Relaxed crystal structures

GdCu6O8I (Fm-3m), relaxed in r2SCAN:
{"group": "Fm-3m", "cell": {"a": 9.275}, "sites": [["Gd", "4a", 0, 0, 0], ["Cu", "24d", 0, 0.25, 0.25], ["I", "4b", 0.5, 0.5, 0.5], ["O", "32f", 0.1453, 0.1453, 0.1453]]}

Cu6InO8Cl (Fm-3m), relaxed in r2SCAN:
{"group": "Fm-3m", "cell": {"a": 9.101}, "sites": [["In", "4a", 0, 0, 0], ["Cu", "24d", 0, 0.25, 0.25], ["Cl", "4b", 0.5, 0.5, 0.5], ["O", "32f", 0.1426, 0.1426, 0.1426]]}

Cu2IO6 (C2/m), relaxed in r2SCAN:
{"group": "C2/m", "cell": {"a": 5.254, "b": 8.856, "c": 5.037, "beta": 111.21}, "sites": [["I", "2a", 0, 0, 0], ["Cu", "4g", 0, 0.3323, 0], ["O", "8j", 0.2221, 0.1577, 0.2176], ["O", "4i", 0.7555, 0, 0.2045]]}

Cu2MgO4 (P-1), relaxed in r2SCAN:
{"group": "P-1", "cell": {"a": 3.248, "b": 5.162, "c": 5.001, "alpha": 102.97, "beta": 96.51, "gamma": 73.07}, "sites": [["Mg", "1h", 0.5, 0.5, 0.5], ["Cu", "1a", 0, 0, 0], ["Cu", "1c", 0, 0.5, 0], ["O", "2i", 0.0531, 0.3006, 0.2675], ["O", "2i", 0.2757, 0.7434, 0.2037]]}

Cu4ScO8 (I-4), relaxed in r2SCAN:
{"group": "I-4", "cell": {"a": 5.556, "c": 9.169}, "sites": [["Sc", "2b", 0, 0, 0.5], ["Cu", "8g", -0.0204, 0.7516, 0.8736], ["O", "8g", 0.2704, 0.8333, 0.951], ["O", "8g", 0.7106, 0.6093, 0.808]]}

Cu3ScO6 (R-3m), relaxed in r2SCAN:
{"group": "R-3m", "cell": {"a": 5.927, "c": 14.321}, "sites": [["Sc", "3a", 0, 0, 0], ["Cu", "9d", 0.5, 0, 0.5], ["O", "18h", 0.1435, 0.8565, 0.1046]]}

Cu3Mg2O6 (C2/m), relaxed in r2SCAN:
{"group": "C2/m", "cell": {"a": 5.77, "b": 8.234, "c": 5.732, "beta": 120.97}, "sites": [["Mg", "4h", 0, 0.1839, 0.5], ["Cu", "2a", 0, 0, 0], ["Cu", "4g", 0, 0.3401, 0], ["O", "4i", 0.211, 0.5, 0.2459], ["O", "8j", 0.1693, 0.1812, 0.2494]]}

Cu3MgCoO6 (C2), relaxed in r2SCAN:
{"group": "C2", "cell": {"a": 5.534, "b": 8.298, "c": 5.601, "beta": 120.35}, "sites": [["Mg", "2b", 0, 0.178, 0.5], ["Co", "2b", 0, 0.8219, 0.5], ["Cu", "2a", 0, -0.0053, 0], ["Cu", "2a", 0, 0.3385, 0], ["Cu", "2a", 0, 0.6584, 0], ["O", "4c", 0.1651, 0.8227, 0.2713], ["O", "4c", 0.1882, 0.1822, 0.2537], ["O", "4c", 0.235, 0.4884, 0.2552]]}

Cu2MgO4 (P42/m), relaxed in r2SCAN:
{"group": "P4_2/m", "cell": {"a": 5.664, "c": 5.104}, "sites": [["Mg", "2c", 0, 0.5, 0], ["Cu", "4j", 0.5534, 0.2819, 0], ["O", "8k", 0.331, 0.2194, 0.2504]]}

Cu2MgO4 (I41/a), relaxed in LDA:
{"group": "I4_1/a", "origin": 2, "cell": {"a": 5.296, "c": 9.189}, "sites": [["Mg", "4b", 0, 0.25, 0.625], ["Cu", "8c", 0, 0, 0], ["O", "16f", 0.2986, 0.0935, 0.0764]]}

Cu2MgO4 (P-1), relaxed in LDA:
{"group": "P-1", "cell": {"a": 3.188, "b": 5.092, "c": 6.263, "alpha": 129.97, "beta": 98.26, "gamma": 74}, "sites": [["Mg", "1f", 0.5, 0, 0.5], ["Cu", "1a", 0, 0, 0], ["Cu", "1c", 0, 0.5, 0], ["O", "2i", -0.294, 0.457, 0.1976], ["O", "2i", -0.0503, 0.9707, 0.271]]}

Cu2MgO4 (C2/c), relaxed in LDA:
{"group": "C2/c", "cell": {"a": 11.559, "b": 5.23, "c": 5.932, "beta": 123.15}, "sites": [["Mg", "4e", 0, 0.1337, 0.25], ["Cu", "8f", 0.2435, 0.3591, 0.2398], ["O", "8f", 0.1207, 0.0971, 0.0873], ["O", "8f", 0.1436, 0.6206, 0.0232]]}

Cu2MgO4 (C2/c), relaxed in r2SCAN:
{"group": "C2/c", "cell": {"a": 11.745, "b": 5.289, "c": 6.004, "beta": 123.28}, "sites": [["Mg", "4e", 0, 0.1341, 0.25], ["Cu", "8f", 0.2443, 0.3611, 0.2396], ["O", "8f", 0.1215, 0.0996, 0.0867], ["O", "8f", 0.1422, 0.623, 0.0282]]}

Cu2MgO4 (P2/c), relaxed in LDA:
{"group": "P2/c", "cell": {"a": 5.621, "b": 5.282, "c": 5.722, "beta": 120.87}, "sites": [["Mg", "2e", 0, 0.1444, 0.25], ["Cu", "2f", 0.5, 0.3697, 0.25], ["Cu", "2f", 0.5, 0.8678, 0.25], ["O", "4g", 0.247, 0.1148, 0.0761], ["O", "4g", 0.2649, 0.6221, 0.0574]]}

Cu2MgO4 (P-1), relaxed in LDA:
{"group": "P-1", "cell": {"a": 4.892, "b": 6.463, "c": 5.011, "alpha": 85.41, "beta": 103.13, "gamma": 78.94}, "sites": [["Mg", "2i", 0.2237, 0.6523, 0.4994], ["Cu", "1a", 0, 0, 0], ["Cu", "1c", 0, 0.5, 0], ["Cu", "2i", 0.5039, 0.7386, 0.0177], ["O", "2i", 0.328, 0.8742, 0.2517], ["O", "2i", 0.8448, 0.6123, 0.2636], ["O", "2i", 0.356, 0.419, 0.2342], ["O", "2i", 0.8345, 0.1568, 0.2211]]}

Cu3Mg2O6 (P1), relaxed in r2SCAN:
{"group": "P1", "cell": {"a": 4.998, "b": 5.054, "c": 5.124, "alpha": 100.46, "beta": 104.28, "gamma": 71.64}, "sites": [["Mg", "1a", 0.3166, 0.8166, 0.5], ["Mg", "1a", 0.675, 0.196, 0.4975], ["Cu", "1a", -0.004, 0.0011, 0.0046], ["Cu", "1a", 0.3223, 0.3293, 0.9825], ["Cu", "1a", 0.6642, 0.6787, 0.017], ["O", "1a", 0.294, 0.107, 0.2445], ["O", "1a", 0.699, 0.8898, 0.7717], ["O", "1a", 0.9094, 0.8559, 0.2642], ["O", "1a", 0.0717, 0.1407, 0.7385], ["O", "1a", 0.569, 0.506, 0.2537], ["O", "1a", 0.4364, 0.5103, 0.7466]]}
